Computed properties of Cu6TeSe6 (R-3m)

Cu6TeSe6 was built from Ag6TeO6 (R-3; itself a constructed crystal) by replacing O by Se, then replacing Ag by Cu.

The DFT code relaxed the cell in r2SCAN, with the DFT code's soft PAW datasets, plane waves to 500 eV, Gaussian smearing of 0.1 eV. A copy was also relaxed with the hybrid HSE06 and PBEsol.

Computing times, on virtual CPUs of a shared AMD EPYC server
Method | k-points | One run
r2SCAN | 6×6×6 | 1.8 min on 1 CPU
PBEsol | 6×6×6 | 74 s on 1 CPU
HSE06 | 6×6×6 | 57 s on 16 CPUs
One run is the wall time to compute the 13-atom cell from scratch, at fixed geometry with those k-points, plus any analysis of its bands, orbitals and charges, which differs between methods.

A machine-learned potential finds that this structure, once disturbed, distorts and gains at least 51 meV per atom. HSE06 tends to make a metal's bands too wide and its moments too large, so a GGA is often nearer to measurement. The density of states is a broadened average over interpolated bands, and can be 20% or more from the value at the Fermi level itself. The k-mesh alone can make changes of about 3% in the density of states, so its trend here is hardly resolved.

The crystal is trigonal (R-3m). Its primitive cell in extended XYZ format, in Å:
13
Lattice="5.8132 3.3562 2.3359 -5.8132 3.3562 2.3359 0 -6.7125 2.3359" pbc="T T T"
Se -1.864 1.076 5.383
Se 1.864 -1.076 1.624
Se 1.864 1.076 5.383
Se -1.864 -1.076 1.624
Se 0 -2.153 5.383
Se 0 2.153 1.624
Cu -1.924 1.111 2.859
Cu 1.924 -1.111 4.148
Cu 1.924 1.111 2.859
Cu -1.924 -1.111 4.148
Cu 0 -2.222 2.859
Cu 0 2.222 4.148
Te 0 0 0

At 0 K, r2SCAN finds no imaginary vibration at the zone centre. In r2SCAN it is unstable against its elements.

Property | Method and value
Formation energy (eV/atom) | r2SCAN gives 0.036, HSE06 gives −0.063, PBEsol gives 0.073
Volume per atom (Å³) | r2SCAN gives 21.03, HSE06 gives 20.86, PBEsol gives 20.45
Bulk modulus (GPa) | PBEsol gives 46
Density of states within 0.4 eV of E_F (states/eV per atom) | r2SCAN gives 0.42, HSE06 gives 0.31, PBEsol gives 0.41

It has no band gap in r2SCAN, and the states at the Fermi level are mainly Se p and Cu d. It has none in HSE06 either.